Relaxed point defects in MgPdO3 (R-3)

Each is one defect in a periodic cell, named by the atoms that it adds and removes. Nearby atoms may have rearranged, and its site needn't be the most stable one. Unless it was free, the lattice is the bulk crystal's, which may come from another functional.

One interstitial H atom (HMg16O48Pd16, charge +1), loosely relaxed in r2SCAN+rVV10:
81
Lattice="-5.1238 -8.8747 0 -10.2476 0 0 -5.1238 -2.9582 -9.1757" pbc="T T T"
Mg -12.732 -4.409 -8.872
H -15.271 -4.137 -8.857
Mg -15.374 -8.899 -8.809
Mg -10.26 -8.849 -8.821
Mg -7.722 -4.409 -8.802
O -6.684 -5.945 -8.057
O -14.648 -4.392 -8.11
O -14.354 -10.397 -7.999
O -9.259 -10.337 -7.952
O -17.201 -8.969 -8.008
O -12.084 -8.968 -7.999
O -14.572 -7.208 -8.042
O -9.438 -7.221 -7.996
O -11.813 -5.944 -8.009
O -9.534 -4.532 -8.005
O -12.007 -2.775 -7.994
O -6.858 -2.779 -7.978
Pd -12.827 -7.372 -7.013
Pd -7.691 -7.369 -7.016
Pd -10.257 -2.943 -6.994
Pd -5.136 -2.871 -6.926
Pd -15.399 -5.881 -6.799
Pd -10.264 -5.895 -6.756
Pd -17.929 -10.318 -6.742
Pd -12.826 -10.328 -6.743
O -16.187 -10.489 -5.75
O -13.564 -8.735 -5.76
O -16.35 -7.298 -5.804
O -11.28 -7.331 -5.759
O -8.508 -6.052 -5.762
O -13.655 -6.031 -5.793
O -10.999 -4.308 -5.751
O -5.866 -4.304 -5.753
O -11.091 -10.483 -5.69
O -8.395 -8.724 -5.738
O -13.82 -2.858 -5.71
O -8.705 -2.897 -5.748
Mg -15.375 -8.854 -4.943
Mg -10.232 -8.83 -4.941
Mg -12.82 -4.42 -4.931
Mg -7.694 -4.42 -4.937
Mg -12.813 -7.4 -4.236
Mg -7.685 -7.378 -4.219
Mg -10.246 -2.944 -4.233
Mg -5.119 -2.939 -4.18
O -11.777 -8.923 -3.423
O -6.666 -8.908 -3.409
O -14.649 -7.49 -3.438
O -9.502 -7.508 -3.424
O -12.01 -5.765 -3.426
O -6.874 -5.745 -3.422
O -9.255 -4.477 -3.407
O -4.124 -4.474 -3.418
O -12.058 -3.066 -3.394
O -6.957 -3.064 -3.418
O -9.416 -1.303 -3.425
O -4.251 -1.316 -3.393
Pd -10.259 -5.938 -2.422
Pd -5.133 -5.909 -2.415
Pd -7.676 -1.471 -2.423
Pd -2.529 -1.474 -2.384
Pd -15.351 -8.855 -2.182
Pd -10.227 -8.876 -2.168
Pd -12.827 -4.446 -2.175
Pd -7.693 -4.431 -2.172
O -13.607 -9.008 -1.176
O -10.982 -7.305 -1.168
O -5.854 -7.279 -1.161
O -13.834 -5.867 -1.169
O -8.709 -5.864 -1.167
O -11.115 -4.679 -1.166
O -5.948 -4.59 -1.167
O -8.42 -2.833 -1.164
O -3.281 -2.845 -1.153
O -6.114 -1.44 -1.18
O -8.483 -9.025 -1.147
O -11.169 -1.427 -1.094
Mg -10.253 -3.124 -0.475
Mg -5.113 -2.962 -0.357
Mg -12.809 -7.369 -0.347
Mg -7.68 -7.373 -0.35

One interstitial H atom (HMg16O48Pd16, charge -1), loosely relaxed in r2SCAN+rVV10:
81
Lattice="-5.1238 -8.8747 0 -10.2476 0 0 -5.1238 -2.9582 -9.1757" pbc="T T T"
Mg -10.256 -8.908 -8.809
Mg -15.396 -8.836 -8.838
Mg -12.79 -4.427 -8.849
Mg -7.718 -4.441 -8.844
O -7.187 -2.731 -8.163
O -14.614 -4.597 -8.094
O -9.175 -10.399 -8.026
O -14.47 -10.323 -7.975
O -17.22 -8.959 -8.05
O -12.106 -8.956 -8.041
O -14.54 -7.239 -8.025
O -9.435 -7.242 -8.033
O -11.793 -5.952 -8.033
O -6.673 -5.956 -8.035
O -9.539 -4.547 -8.037
O -11.982 -2.79 -7.998
Pd -5.181 -2.981 -7.188
Pd -12.805 -7.377 -7.012
Pd -7.687 -7.377 -7.024
Pd -10.24 -2.948 -7.003
Pd -17.88 -10.305 -6.752
Pd -12.852 -10.332 -6.805
Pd -15.358 -5.902 -6.789
Pd -10.241 -5.912 -6.784
H -14.001 -3.28 -6.21
O -11.069 -10.521 -5.869
O -8.419 -8.736 -5.76
O -16.385 -7.334 -5.768
O -11.248 -7.336 -5.765
O -8.5 -6.06 -5.777
O -13.605 -6.026 -5.77
O -5.846 -4.337 -5.783
O -8.683 -2.907 -5.769
O -16.127 -10.488 -5.743
O -13.523 -8.718 -5.734
O -10.937 -4.343 -5.749
O -13.471 -2.831 -5.461
Mg -10.278 -8.911 -5.001
Mg -15.351 -8.841 -4.958
Mg -7.653 -4.432 -4.982
Mg -12.675 -4.508 -4.825
Mg -12.815 -7.411 -4.253
Mg -7.693 -7.394 -4.257
Mg -5.112 -2.97 -4.33
Mg -10.203 -2.939 -4.252
O -11.814 -8.934 -3.469
O -9.521 -7.501 -3.452
O -6.934 -3.069 -3.454
O -4.314 -1.329 -3.461
O -6.676 -8.919 -3.437
O -14.637 -7.497 -3.431
O -12.005 -5.799 -3.383
O -6.866 -5.766 -3.438
O -9.229 -4.49 -3.444
O -4.104 -4.475 -3.409
O -9.421 -1.303 -3.437
O -11.963 -3.107 -3.327
Pd -10.243 -5.921 -2.424
Pd -5.127 -5.913 -2.421
Pd -7.68 -1.48 -2.446
Pd -2.557 -1.493 -2.439
Pd -15.373 -8.867 -2.184
Pd -10.259 -8.88 -2.221
Pd -7.679 -4.436 -2.202
Pd -12.805 -4.447 -2.136
O -13.616 -9.029 -1.19
O -8.538 -9.037 -1.237
O -10.986 -7.289 -1.186
O -5.878 -7.284 -1.179
O -13.839 -5.877 -1.163
O -8.694 -5.859 -1.194
O -5.946 -4.596 -1.18
O -8.414 -2.85 -1.2
O -3.298 -2.847 -1.167
O -11.266 -1.419 -1.176
O -6.127 -1.439 -1.2
O -11.053 -4.607 -1.15
Mg -12.812 -7.394 -0.35
Mg -7.743 -7.398 -0.399
Mg -5.133 -2.966 -0.373
Mg -10.234 -2.946 -0.376

One interstitial H atom (HMg16O48Pd16, atomic moments summing to 0.9 μB), loosely relaxed in r2SCAN+rVV10:
81
Lattice="-5.1238 -8.8747 0 -10.2476 0 0 -5.1238 -2.9582 -9.1757" pbc="T T T"
H -15.05 -3.816 -9.07
Mg -12.719 -4.408 -8.876
Mg -15.364 -8.868 -8.794
Mg -10.262 -8.845 -8.815
Mg -7.7 -4.452 -8.79
O -14.631 -4.249 -8.292
O -14.362 -10.393 -7.993
O -9.256 -10.35 -7.987
O -17.202 -8.974 -8.005
O -12.085 -8.983 -8.002
O -14.554 -7.221 -7.996
O -9.446 -7.206 -8.024
O -6.681 -5.953 -7.979
O -11.819 -5.944 -8.004
O -9.531 -4.532 -8.01
O -11.988 -2.779 -8.007
O -6.874 -2.793 -7.989
Pd -12.813 -7.382 -6.995
Pd -7.706 -7.392 -6.993
Pd -10.254 -2.951 -6.993
Pd -5.143 -2.898 -6.96
Pd -17.941 -10.334 -6.755
Pd -10.261 -5.901 -6.761
Pd -12.822 -10.342 -6.742
Pd -15.373 -5.905 -6.696
O -8.467 -8.771 -5.764
O -11.253 -7.342 -5.756
O -8.526 -6.067 -5.752
O -16.201 -10.514 -5.747
O -11.092 -10.512 -5.696
O -13.55 -8.751 -5.747
O -16.484 -7.434 -5.699
O -13.595 -6.055 -5.734
O -10.991 -4.314 -5.744
O -5.847 -4.285 -5.725
O -13.82 -2.887 -5.742
O -8.703 -2.908 -5.743
Mg -15.382 -8.879 -4.96
Mg -10.26 -8.859 -4.931
Mg -12.809 -4.42 -4.925
Mg -7.683 -4.439 -4.943
Mg -12.813 -7.379 -4.234
Mg -7.689 -7.406 -4.226
Mg -10.248 -2.955 -4.223
Mg -5.13 -2.953 -4.207
O -11.785 -8.914 -3.43
O -6.691 -8.935 -3.406
O -14.658 -7.484 -3.45
O -9.507 -7.505 -3.41
O -11.994 -5.757 -3.405
O -6.881 -5.752 -3.414
O -9.249 -4.48 -3.408
O -4.117 -4.471 -3.406
O -12.068 -3.067 -3.4
O -6.962 -3.07 -3.414
O -9.421 -1.302 -3.446
O -4.288 -1.324 -3.395
Pd -10.25 -5.923 -2.404
Pd -5.135 -5.907 -2.414
Pd -7.682 -1.469 -2.438
Pd -2.551 -1.481 -2.388
Pd -15.365 -8.854 -2.206
Pd -10.239 -8.871 -2.165
Pd -12.815 -4.438 -2.16
Pd -7.698 -4.429 -2.165
O -13.591 -8.964 -1.242
O -10.975 -7.29 -1.154
O -5.865 -7.286 -1.172
O -13.833 -5.861 -1.164
O -8.698 -5.868 -1.159
O -11.08 -4.623 -1.153
O -5.952 -4.592 -1.163
O -8.436 -2.825 -1.17
O -6.126 -1.444 -1.185
O -8.499 -9.034 -1.146
O -3.29 -2.849 -1.146
O -11.212 -1.437 -1.148
Mg -5.116 -2.964 -0.354
Mg -12.804 -7.359 -0.344
Mg -7.688 -7.389 -0.344
Mg -10.256 -3.046 -0.32

One interstitial H atom (HMg16O48Pd16, charge +1), loosely relaxed in HSE06:
81
Lattice="-5.1238 -8.8747 0 -10.2476 0 0 -5.1238 -2.9582 -9.1757" pbc="T T T"
Mg -12.722 -4.408 -8.86
Mg -15.377 -8.898 -8.801
Mg -10.262 -8.848 -8.81
Mg -7.724 -4.408 -8.792
H -15.252 -4.143 -8.835
O -14.652 -4.389 -8.089
O -14.354 -10.4 -7.98
O -17.211 -8.966 -7.989
O -12.093 -8.965 -7.98
O -14.571 -7.202 -8.024
O -9.432 -7.217 -7.975
O -11.808 -5.951 -7.989
O -6.686 -5.95 -8.035
O -9.541 -4.53 -7.984
O -12.001 -2.767 -7.975
O -6.857 -2.77 -7.96
O -9.26 -10.343 -7.934
Pd -12.827 -7.371 -7.002
Pd -7.692 -7.366 -7.004
Pd -10.258 -2.94 -6.983
Pd -5.139 -2.869 -6.922
Pd -17.932 -10.317 -6.753
Pd -12.827 -10.326 -6.755
Pd -15.399 -5.882 -6.814
Pd -10.263 -5.895 -6.767
O -16.194 -10.491 -5.77
O -13.557 -8.736 -5.78
O -8.388 -8.722 -5.757
O -16.344 -7.284 -5.829
O -11.285 -7.323 -5.778
O -8.512 -6.058 -5.78
O -13.662 -6.037 -5.814
O -10.991 -4.309 -5.772
O -5.861 -4.305 -5.777
O -8.708 -2.887 -5.768
O -11.091 -10.489 -5.715
O -13.825 -2.853 -5.733
Mg -15.372 -8.855 -4.952
Mg -10.233 -8.829 -4.952
Mg -12.82 -4.421 -4.944
Mg -7.694 -4.418 -4.948
Mg -12.813 -7.402 -4.221
Mg -7.688 -7.379 -4.202
Mg -10.247 -2.943 -4.222
Mg -5.119 -2.94 -4.168
O -11.774 -8.933 -3.403
O -6.661 -8.917 -3.389
O -14.656 -7.493 -3.415
O -9.511 -7.51 -3.404
O -12.005 -5.761 -3.408
O -6.87 -5.741 -3.403
O -9.252 -4.483 -3.388
O -4.123 -4.482 -3.4
O -12.066 -3.066 -3.376
O -6.963 -3.062 -3.398
O -9.41 -1.299 -3.402
O -4.245 -1.315 -3.371
Pd -10.259 -5.938 -2.413
Pd -5.133 -5.91 -2.405
Pd -7.676 -1.472 -2.409
Pd -2.53 -1.477 -2.373
Pd -15.352 -8.858 -2.186
Pd -10.227 -8.878 -2.178
Pd -12.826 -4.447 -2.187
Pd -7.693 -4.432 -2.183
O -13.612 -9.016 -1.19
O -8.488 -9.032 -1.166
O -10.975 -7.306 -1.191
O -5.848 -7.28 -1.181
O -13.836 -5.859 -1.189
O -8.713 -5.857 -1.187
O -11.116 -4.681 -1.187
O -5.952 -4.596 -1.186
O -8.414 -2.835 -1.181
O -3.275 -2.848 -1.174
O -6.116 -1.433 -1.196
O -11.176 -1.423 -1.117
Mg -10.257 -3.127 -0.494
Mg -12.809 -7.368 -0.361
Mg -7.682 -7.373 -0.364
Mg -5.111 -2.964 -0.369

One interstitial H atom (HMg16O48Pd16, atomic moments summing to 0.9 μB), loosely relaxed in HSE06:
81
Lattice="-5.1238 -8.8747 0 -10.2476 0 0 -5.1238 -2.9582 -9.1757" pbc="T T T"
H -15.015 -3.816 -9.05
Mg -12.708 -4.41 -8.858
Mg -15.364 -8.869 -8.782
Mg -10.264 -8.841 -8.805
Mg -7.698 -4.454 -8.774
O -14.628 -4.239 -8.267
O -14.361 -10.4 -7.976
O -9.254 -10.349 -7.969
O -17.21 -8.973 -7.986
O -12.094 -8.983 -7.987
O -14.544 -7.221 -7.987
O -9.446 -7.199 -8.009
O -11.813 -5.953 -7.986
O -6.685 -5.969 -7.965
O -9.536 -4.532 -7.989
O -11.982 -2.772 -7.989
O -6.87 -2.782 -7.971
Pd -12.812 -7.382 -6.988
Pd -7.71 -7.395 -6.983
Pd -10.255 -2.95 -6.982
Pd -5.142 -2.89 -6.956
Pd -17.941 -10.334 -6.766
Pd -12.825 -10.34 -6.755
Pd -10.26 -5.902 -6.771
Pd -15.375 -5.914 -6.71
O -16.206 -10.519 -5.766
O -13.548 -8.751 -5.77
O -8.46 -8.775 -5.782
O -11.256 -7.336 -5.775
O -13.597 -6.062 -5.756
O -8.53 -6.072 -5.772
O -10.984 -4.314 -5.764
O -13.824 -2.877 -5.763
O -8.706 -2.899 -5.763
O -11.095 -10.513 -5.721
O -16.495 -7.432 -5.708
O -5.841 -4.276 -5.748
Mg -15.386 -8.879 -4.969
Mg -7.682 -4.437 -4.959
Mg -10.259 -8.857 -4.943
Mg -12.81 -4.421 -4.94
Mg -12.815 -7.38 -4.226
Mg -7.688 -7.405 -4.216
Mg -10.248 -2.954 -4.214
Mg -5.132 -2.954 -4.198
O -11.783 -8.922 -3.408
O -6.689 -8.941 -3.382
O -14.665 -7.487 -3.425
O -9.512 -7.506 -3.391
O -11.991 -5.754 -3.387
O -6.876 -5.743 -3.396
O -9.247 -4.486 -3.39
O -4.116 -4.478 -3.389
O -12.076 -3.066 -3.382
O -6.97 -3.064 -3.394
O -9.418 -1.298 -3.421
O -4.282 -1.321 -3.375
Pd -10.251 -5.923 -2.395
Pd -5.135 -5.907 -2.405
Pd -7.684 -1.468 -2.421
Pd -2.551 -1.482 -2.377
Pd -15.368 -8.857 -2.209
Pd -10.238 -8.873 -2.176
Pd -12.815 -4.439 -2.173
Pd -7.698 -4.428 -2.177
O -13.605 -8.975 -1.245
O -8.503 -9.041 -1.165
O -10.969 -7.291 -1.176
O -5.86 -7.286 -1.192
O -13.835 -5.855 -1.184
O -8.7 -5.861 -1.181
O -11.086 -4.63 -1.174
O -5.955 -4.596 -1.184
O -3.283 -2.852 -1.167
O -8.428 -2.826 -1.185
O -11.217 -1.431 -1.163
O -6.128 -1.436 -1.2
Mg -12.803 -7.358 -0.357
Mg -7.69 -7.389 -0.358
Mg -5.114 -2.965 -0.365
Mg -10.259 -3.053 -0.334

One interstitial H atom (HMg16O48Pd16, charge -1), loosely relaxed in HSE06:
81
Lattice="-5.1238 -8.8747 0 -10.2476 0 0 -5.1238 -2.9582 -9.1757" pbc="T T T"
Mg -10.254 -8.909 -8.79
Mg -15.395 -8.836 -8.825
Mg -12.792 -4.431 -8.833
Mg -7.721 -4.435 -8.824
O -7.218 -2.711 -8.166
O -14.613 -4.614 -8.07
O -9.151 -10.394 -8.01
O -14.48 -10.329 -7.955
O -17.222 -8.958 -8.025
O -12.115 -8.953 -8.018
O -14.534 -7.241 -8.004
O -9.428 -7.234 -8.015
O -11.787 -5.96 -8.016
O -6.673 -5.962 -8.009
O -9.549 -4.546 -8.019
O -11.977 -2.783 -7.978
Pd -5.182 -2.991 -7.176
Pd -12.806 -7.376 -7.001
Pd -7.688 -7.378 -7.011
Pd -10.243 -2.947 -6.995
Pd -17.872 -10.305 -6.76
Pd -12.862 -10.33 -6.817
Pd -15.358 -5.911 -6.793
Pd -10.241 -5.913 -6.794
H -13.971 -3.278 -6.199
O -11.093 -10.524 -5.885
O -16.13 -10.491 -5.763
O -8.41 -8.741 -5.779
O -16.393 -7.33 -5.78
O -11.25 -7.328 -5.784
O -8.506 -6.067 -5.795
O -13.611 -6.032 -5.787
O -5.836 -4.358 -5.793
O -10.928 -4.347 -5.768
O -8.69 -2.899 -5.79
O -13.517 -8.706 -5.743
O -13.445 -2.827 -5.479
Mg -10.285 -8.918 -5.024
Mg -15.349 -8.84 -4.971
Mg -7.65 -4.432 -5.002
Mg -12.667 -4.515 -4.84
Mg -5.119 -2.971 -4.334
Mg -12.815 -7.411 -4.241
Mg -7.694 -7.395 -4.246
Mg -10.202 -2.94 -4.243
O -11.813 -8.936 -3.442
O -6.674 -8.927 -3.414
O -14.645 -7.496 -3.408
O -9.531 -7.5 -3.434
O -11.999 -5.787 -3.369
O -6.862 -5.763 -3.415
O -9.228 -4.497 -3.424
O -4.098 -4.478 -3.39
O -6.946 -3.069 -3.433
O -9.418 -1.3 -3.416
O -4.312 -1.325 -3.445
O -11.976 -3.096 -3.314
Pd -10.243 -5.922 -2.415
Pd -5.126 -5.911 -2.411
Pd -7.682 -1.48 -2.434
Pd -2.557 -1.491 -2.429
Pd -15.373 -8.867 -2.194
Pd -10.259 -8.882 -2.235
Pd -12.804 -4.442 -2.151
Pd -7.681 -4.437 -2.213
O -8.544 -9.039 -1.269
O -13.621 -9.036 -1.209
O -10.979 -7.293 -1.21
O -5.866 -7.282 -1.201
O -13.837 -5.864 -1.186
O -8.696 -5.855 -1.215
O -11.057 -4.613 -1.171
O -5.951 -4.599 -1.202
O -8.408 -2.853 -1.223
O -3.288 -2.845 -1.189
O -11.27 -1.412 -1.196
O -6.13 -1.432 -1.221
Mg -12.814 -7.392 -0.36
Mg -7.743 -7.397 -0.411
Mg -5.132 -2.966 -0.384
Mg -10.232 -2.945 -0.378
